Relaxed structures: Si/Ge0.90625Sn0.09375 on Si0.59Ge0.41(001)

Each layer is strained to the substrate's lattice, and an alloy is one quasirandom cell.

Bulk Ge0.90625Sn0.09375, strained in its (001) plane (29 Ge and 3 Sn atoms), relaxed in r2SCAN+rVV10:
32
Lattice="7.8079 0 0 0 7.8079 0 0 0 11.8015" pbc="T T T"
Ge 0.017 3.929 0.76
Ge 0.034 7.789 0.775
Ge 3.875 0.054 0.866
Ge 3.887 3.849 0.85
Ge 5.876 0.01 2.236
Ge 5.875 3.891 2.24
Ge 1.932 3.91 2.263
Ge 1.933 7.802 2.258
Ge 1.936 1.934 3.681
Ge 5.873 1.949 3.705
Ge 1.947 5.873 3.673
Ge 5.857 5.856 3.693
Ge 0.017 1.929 5.132
Ge 3.887 1.93 5.131
Ge 0.028 5.873 5.126
Ge 3.871 5.872 5.12
Ge 0.1 3.894 6.509
Ge 3.796 3.91 6.528
Ge 0.02 0.004 6.599
Ge 3.887 7.794 6.617
Sn 5.865 3.961 8.006
Ge 5.872 7.765 8.015
Ge 1.939 0.019 8.096
Ge 1.933 3.877 8.08
Ge 1.878 5.848 9.493
Ge 1.948 1.952 9.605
Ge 5.955 5.948 9.571
Sn 5.841 1.878 9.692
Ge 0.03 5.873 11.066
Sn 3.897 5.868 11.071
Ge 0.099 1.944 11.173
Ge 3.789 1.941 11.194

A superlattice of the two layers (45 Ge, 48 Si and 3 Sn atoms), relaxed in r2SCAN:
96
Lattice="7.8079 0 0 0 7.8079 0 0 0 33.7929" pbc="T T T"
Si 3.909 0.004 0.645
Si 3.912 3.901 0.652
Si 7.799 3.91 0.672
Si 7.802 7.803 0.665
Si 5.851 0.001 2.002
Si 1.956 3.906 1.994
Si 5.851 3.904 2.009
Si 1.956 7.806 1.991
Si 1.953 1.952 3.34
Si 5.853 1.951 3.35
Si 1.956 5.857 3.343
Si 5.851 5.858 3.349
Si 0.001 1.952 4.688
Si 3.901 1.952 4.692
Si 0.001 5.856 4.687
Si 3.902 5.856 4.695
Si 0 0 6.034
Si 3.902 0.001 6.038
Si 0 3.904 6.034
Si 3.902 3.903 6.038
Si 1.95 0 7.382
Si 5.856 0 7.381
Si 1.95 3.904 7.382
Si 5.856 3.903 7.381
Si 1.951 1.951 8.727
Si 5.856 1.951 8.728
Si 1.951 5.856 8.727
Si 5.856 5.856 8.728
Si 0 1.951 10.074
Si 3.903 1.951 10.073
Si 0.001 5.856 10.073
Si 3.902 5.856 10.072
Si 3.902 -0.001 11.42
Si 0.002 3.904 11.417
Si 3.902 3.903 11.416
Si 0.001 7.807 11.421
Si 1.952 -0.001 12.769
Si 1.952 3.903 12.766
Si 5.856 3.904 12.756
Si 5.856 7.807 12.763
Si 1.952 1.953 14.117
Si 5.856 1.956 14.103
Si 1.952 5.853 14.116
Si 5.856 5.851 14.105
Si 3.912 1.955 15.45
Si 3.91 5.851 15.45
Si 7.799 1.955 15.451
Si 7.802 5.851 15.453
Ge 7.792 0.001 16.834
Ge 3.91 3.905 16.846
Ge 3.92 7.804 16.827
Ge 7.802 3.901 16.853
Ge 1.956 0.004 18.244
Ge 1.956 3.898 18.294
Ge 5.853 3.906 18.317
Ge 5.852 7.802 18.311
Ge 1.963 1.923 19.715
Ge 1.952 5.882 19.693
Ge 5.848 1.948 19.762
Ge 5.854 5.855 19.779
Ge 0.024 1.925 21.165
Ge 3.883 1.927 21.208
Ge 0.044 5.874 21.181
Ge 3.857 5.876 21.184
Ge 0.107 3.887 22.566
Ge 3.792 3.913 22.602
Ge 0.025 0.009 22.659
Ge 3.884 7.792 22.694
Sn 5.87 3.96 24.08
Ge 5.877 7.767 24.09
Ge 1.937 0.021 24.175
Ge 1.93 3.875 24.158
Ge 1.877 5.849 25.576
Ge 1.947 1.951 25.691
Ge 5.959 5.95 25.656
Sn 5.841 1.877 25.783
Ge 0.036 5.878 27.161
Sn 3.896 5.872 27.165
Ge 0.104 1.941 27.27
Ge 3.783 1.935 27.293
Ge 0.021 3.931 28.655
Ge 0.049 7.789 28.69
Ge 3.858 0.053 28.786
Ge 3.883 3.849 28.75
Ge 5.879 0.016 30.132
Ge 5.878 3.889 30.131
Ge 1.929 3.917 30.175
Ge 1.929 7.798 30.222
Ge 1.925 1.964 31.625
Ge 5.884 1.953 31.603
Ge 1.947 5.846 31.642
Ge 5.858 5.856 31.573
Ge 3.91 1.957 33.039
Ge 7.803 1.957 33.089
Ge 3.919 5.852 33.055
Ge 7.79 5.852 33.064
